Relaxed crystal structures

Y15WPt16P16 (Fmm2), relaxed in r2SCAN:
{"group": "Fmm2", "cell": {"a": 15.449, "b": 16.383, "c": 14.189}, "sites": [["Y", "4a", 0, 0, 0], ["Y", "8b", 0.25, 0.25, 0.0002], ["Y", "8c", 0, 0.124, 0.753], ["Y", "8c", 0, 0.1318, 0.2439], ["Y", "8c", 0, 0.2449, 0.994], ["Y", "8d", 0.2423, 0, 0.4971], ["Y", "16e", 0.2499, 0.1225, 0.2459], ["W", "4a", 0, 0, 0.4974], ["Pt", "8d", 0.1028, 0, 0.3372], ["Pt", "8d", 0.1252, 0, 0.8322], ["Pt", "16e", 0.1052, 0.1199, 0.5761], ["Pt", "16e", 0.1254, 0.1245, 0.0826], ["Pt", "16e", 0.1247, 0.2482, 0.8293], ["P", "8d", 0.1262, 0, 0.6663], ["P", "8d", 0.1276, 0, 0.1677], ["P", "16e", 0.1279, 0.1238, 0.9161], ["P", "16e", 0.1283, 0.1273, 0.4115], ["P", "16e", 0.1282, 0.2461, 0.6615]]}

Y15Pt16AuP16 (Fmm2), no spin, relaxed in r2SCAN:
{"group": "Fmm2", "cell": {"a": 15.767, "b": 16.293, "c": 14.136}, "sites": [["Y", "4a", 0, 0, 0], ["Y", "8b", 0.25, 0.25, 0.0019], ["Y", "8c", 0, 0.1236, 0.7491], ["Y", "8c", 0, 0.1261, 0.252], ["Y", "8c", 0, 0.2503, 0.9968], ["Y", "8d", 0.2514, 0, 0.5008], ["Y", "16e", 0.2498, 0.1245, 0.247], ["Au", "4a", 0, 0, 0.499], ["Pt", "8d", 0.1181, 0, 0.3398], ["Pt", "8d", 0.1234, 0, 0.8338], ["Pt", "16e", 0.1163, 0.1195, 0.5775], ["Pt", "16e", 0.1214, 0.1255, 0.0856], ["Pt", "16e", 0.1241, 0.2471, 0.8305], ["P", "8d", 0.1329, 0, 0.6702], ["P", "8d", 0.1243, 0, 0.1699], ["P", "16e", 0.1262, 0.1242, 0.9185], ["P", "16e", 0.1337, 0.1292, 0.4124], ["P", "16e", 0.1258, 0.2462, 0.6635]]}

BaY15Pt16P16 (Fmm2), relaxed in r2SCAN:
{"group": "Fmm2", "cell": {"a": 15.851, "b": 16.423, "c": 14.259}, "sites": [["Ba", "4a", 0, 0, 0], ["Y", "4a", 0, 0, 0.4994], ["Y", "8b", 0.25, 0.25, 0.4984], ["Y", "8c", 0, 0.124, 0.7496], ["Y", "8c", 0, 0.1248, 0.2499], ["Y", "8c", 0, 0.25, 0.0003], ["Y", "8d", 0.2481, 0, 0.5005], ["Y", "16e", 0.2499, 0.126, 0.7503], ["Pt", "8d", 0.1263, 0, 0.3349], ["Pt", "8d", 0.1327, 0, 0.8303], ["Pt", "16e", 0.1251, 0.1252, 0.5835], ["Pt", "16e", 0.1254, 0.2487, 0.3325], ["Pt", "16e", 0.1328, 0.1271, 0.0846], ["P", "8d", 0.1216, 0, 0.6655], ["P", "8d", 0.1308, 0, 0.1698], ["P", "16e", 0.1224, 0.1249, 0.4175], ["P", "16e", 0.1221, 0.2492, 0.6672], ["P", "16e", 0.1312, 0.127, 0.9155]]}

YbY15Pt16P16 (Fmm2), relaxed in r2SCAN:
{"group": "Fmm2", "cell": {"a": 15.686, "b": 16.383, "c": 14.218}, "sites": [["Yb", "4a", 0, 0, 0], ["Y", "4a", 0, 0, 0.4994], ["Y", "8b", 0.25, 0.25, 0.4997], ["Y", "8c", 0, 0.125, 0.2494], ["Y", "8c", 0, 0.1247, 0.7501], ["Y", "8c", 0, 0.2497, 0.9997], ["Y", "8d", 0.2497, 0, 0.9996], ["Y", "16e", 0.25, 0.1251, 0.2497], ["Pt", "8d", 0.1248, 0, 0.3328], ["Pt", "8d", 0.1253, 0, 0.8328], ["Pt", "16e", 0.1254, 0.1253, 0.0832], ["Pt", "16e", 0.1246, 0.125, 0.5829], ["Pt", "16e", 0.125, 0.2499, 0.8332], ["P", "8d", 0.1247, 0, 0.6664], ["P", "8d", 0.1257, 0, 0.1664], ["P", "16e", 0.125, 0.1249, 0.4166], ["P", "16e", 0.1248, 0.2497, 0.6668], ["P", "16e", 0.1256, 0.1249, 0.9168]]}

Y15MoPt16P16 (Fmm2), relaxed in r2SCAN:
{"group": "Fmm2", "cell": {"a": 15.529, "b": 16.357, "c": 14.19}, "sites": [["Y", "4a", 0, 0, 0], ["Y", "8b", 0.25, 0.25, 0.001], ["Y", "8c", 0, 0.1246, 0.7511], ["Y", "8c", 0, 0.1274, 0.2486], ["Y", "8c", 0, 0.2481, 0.9972], ["Y", "8d", 0.2468, 0, 0.4991], ["Y", "16e", 0.2499, 0.1241, 0.7477], ["Mo", "4a", 0, 0, 0.4976], ["Pt", "8d", 0.115, 0, 0.3356], ["Pt", "8d", 0.1241, 0, 0.8324], ["Pt", "16e", 0.1144, 0.1221, 0.58], ["Pt", "16e", 0.1241, 0.1248, 0.0833], ["Pt", "16e", 0.1244, 0.2498, 0.8319], ["P", "8d", 0.1247, 0, 0.666], ["P", "8d", 0.1267, 0, 0.1681], ["P", "16e", 0.1251, 0.1253, 0.4152], ["P", "16e", 0.1273, 0.1247, 0.9165], ["P", "16e", 0.1273, 0.2478, 0.6644]]}

LaY15Pt16P16 (Fmm2), relaxed in r2SCAN:
{"group": "Fmm2", "cell": {"a": 15.734, "b": 16.433, "c": 14.239}, "sites": [["La", "4a", 0, 0, 0], ["Y", "4a", 0, 0, 0.5003], ["Y", "8b", 0.25, 0.25, 0.0012], ["Y", "8c", 0, 0.1247, 0.2503], ["Y", "8c", 0, 0.1248, 0.7502], ["Y", "8c", 0, 0.25, 0.5], ["Y", "8d", 0.249, 0, 0.4998], ["Y", "16e", 0.2499, 0.1254, 0.2498], ["Pt", "8d", 0.1262, 0, 0.6659], ["Pt", "8d", 0.1294, 0, 0.1684], ["Pt", "16e", 0.1258, 0.1252, 0.4167], ["Pt", "16e", 0.1257, 0.2493, 0.6672], ["Pt", "16e", 0.1294, 0.1261, 0.9162], ["P", "8d", 0.1233, 0, 0.3342], ["P", "8d", 0.1263, 0, 0.8319], ["P", "16e", 0.1236, 0.125, 0.5832], ["P", "16e", 0.1235, 0.2497, 0.3333], ["P", "16e", 0.1263, 0.126, 0.0842]]}

SrY15Pt16P16 (Fmm2), relaxed in r2SCAN:
{"group": "Fmm2", "cell": {"a": 15.785, "b": 16.401, "c": 14.229}, "sites": [["Sr", "4a", 0, 0, 0], ["Y", "4a", 0, 0, 0.4992], ["Y", "8b", 0.25, 0.25, 0.499], ["Y", "8c", 0, 0.124, 0.7504], ["Y", "8c", 0, 0.1249, 0.2493], ["Y", "8c", 0, 0.2493, 0.0001], ["Y", "8d", 0.249, 0, 0.5001], ["Y", "16e", 0.2499, 0.1256, 0.7501], ["Pt", "8d", 0.1255, 0, 0.3336], ["Pt", "8d", 0.1296, 0, 0.8314], ["Pt", "16e", 0.1246, 0.1252, 0.5831], ["Pt", "16e", 0.1252, 0.2495, 0.3331], ["Pt", "16e", 0.1295, 0.1263, 0.0841], ["P", "8d", 0.123, 0, 0.6658], ["P", "8d", 0.1286, 0, 0.1678], ["P", "16e", 0.1233, 0.2492, 0.6671], ["P", "16e", 0.1236, 0.1249, 0.4169], ["P", "16e", 0.1286, 0.1257, 0.9163]]}

CaY15Pt16P16 (Fmm2), relaxed in r2SCAN:
{"group": "Fmm2", "cell": {"a": 15.727, "b": 16.381, "c": 14.21}, "sites": [["Ca", "4a", 0, 0, 0], ["Y", "4a", 0, 0, 0.4995], ["Y", "8b", 0.25, 0.25, 0.4999], ["Y", "8c", 0, 0.1243, 0.7507], ["Y", "8c", 0, 0.1251, 0.2494], ["Y", "8c", 0, 0.2492, 0], ["Y", "8d", 0.2499, 0, 0.5001], ["Y", "16e", 0.25, 0.1252, 0.2499], ["Pt", "8d", 0.1248, 0, 0.3333], ["Pt", "8d", 0.1264, 0, 0.8328], ["Pt", "16e", 0.1242, 0.1251, 0.5832], ["Pt", "16e", 0.125, 0.2499, 0.3334], ["Pt", "16e", 0.1262, 0.1254, 0.0837], ["P", "8d", 0.1241, 0, 0.6664], ["P", "8d", 0.1272, 0, 0.1671], ["P", "16e", 0.1242, 0.2496, 0.6671], ["P", "16e", 0.1246, 0.1249, 0.4169], ["P", "16e", 0.1272, 0.1251, 0.9169]]}

Y15Pt16AgP16 (Fmm2), relaxed in r2SCAN:
{"group": "Fmm2", "cell": {"a": 15.735, "b": 16.322, "c": 14.154}, "sites": [["Y", "4a", 0, 0, 0], ["Y", "8b", 0.25, 0.25, 0.0025], ["Y", "8c", 0, 0.1243, 0.75], ["Y", "8c", 0, 0.1253, 0.2526], ["Y", "8c", 0, 0.2491, 0.4987], ["Y", "8d", 0.2496, 0, 0.0011], ["Y", "16e", 0.2497, 0.1245, 0.2483], ["Pt", "8d", 0.12, 0, 0.3379], ["Pt", "8d", 0.1235, 0, 0.8337], ["Pt", "16e", 0.1188, 0.1218, 0.5806], ["Pt", "16e", 0.1214, 0.1254, 0.0851], ["Pt", "16e", 0.1241, 0.2482, 0.8327], ["Ag", "4a", 0, 0, 0.4999], ["P", "8d", 0.1245, 0, 0.1689], ["P", "8d", 0.1312, 0, 0.6691], ["P", "16e", 0.1264, 0.1243, 0.9184], ["P", "16e", 0.1256, 0.2481, 0.6658], ["P", "16e", 0.132, 0.1274, 0.4149]]}

Y15MoPt16P16 (Fmm2), no spin, relaxed in r2SCAN:
{"group": "Fmm2", "cell": {"a": 15.467, "b": 16.373, "c": 14.183}, "sites": [["Y", "4a", 0, 0, 0], ["Y", "8b", 0.25, 0.25, 0.0004], ["Y", "8c", 0, 0.1241, 0.7526], ["Y", "8c", 0, 0.1308, 0.2451], ["Y", "8c", 0, 0.2459, 0.9949], ["Y", "8d", 0.2436, 0, 0.4978], ["Y", "16e", 0.2502, 0.1226, 0.7467], ["Mo", "4a", 0, 0, 0.4981], ["Pt", "8d", 0.1055, 0, 0.3369], ["Pt", "8d", 0.1249, 0, 0.8325], ["Pt", "16e", 0.1081, 0.1205, 0.5772], ["Pt", "16e", 0.1249, 0.1245, 0.0831], ["Pt", "16e", 0.1245, 0.2484, 0.8299], ["P", "8d", 0.1254, 0, 0.6666], ["P", "8d", 0.1276, 0, 0.1682], ["P", "16e", 0.1271, 0.1271, 0.4124], ["P", "16e", 0.1277, 0.124, 0.9164], ["P", "16e", 0.1283, 0.2463, 0.6622]]}

Y15WPt16P16 (Fmm2), no spin, relaxed in r2SCAN:
{"group": "Fmm2", "cell": {"a": 15.475, "b": 16.373, "c": 14.181}, "sites": [["Y", "4a", 0, 0, 0], ["Y", "8b", 0.25, 0.25, -0.0004], ["Y", "8c", 0, 0.1239, 0.7532], ["Y", "8c", 0, 0.1322, 0.2428], ["Y", "8c", 0, 0.2443, 0.9931], ["Y", "8d", 0.2431, 0, 0.4972], ["Y", "16e", 0.25, 0.1224, 0.2453], ["W", "4a", 0, 0, 0.496], ["Pt", "8d", 0.1011, 0, 0.3388], ["Pt", "8d", 0.1253, 0, 0.8328], ["Pt", "16e", 0.1025, 0.1177, 0.574], ["Pt", "16e", 0.1256, 0.1247, 0.0828], ["Pt", "16e", 0.1245, 0.2475, 0.828], ["P", "8d", 0.1276, 0, 0.6675], ["P", "8d", 0.1276, 0, 0.168], ["P", "16e", 0.1278, 0.1238, 0.9162], ["P", "16e", 0.1293, 0.1285, 0.41], ["P", "16e", 0.1285, 0.245, 0.6601]]}
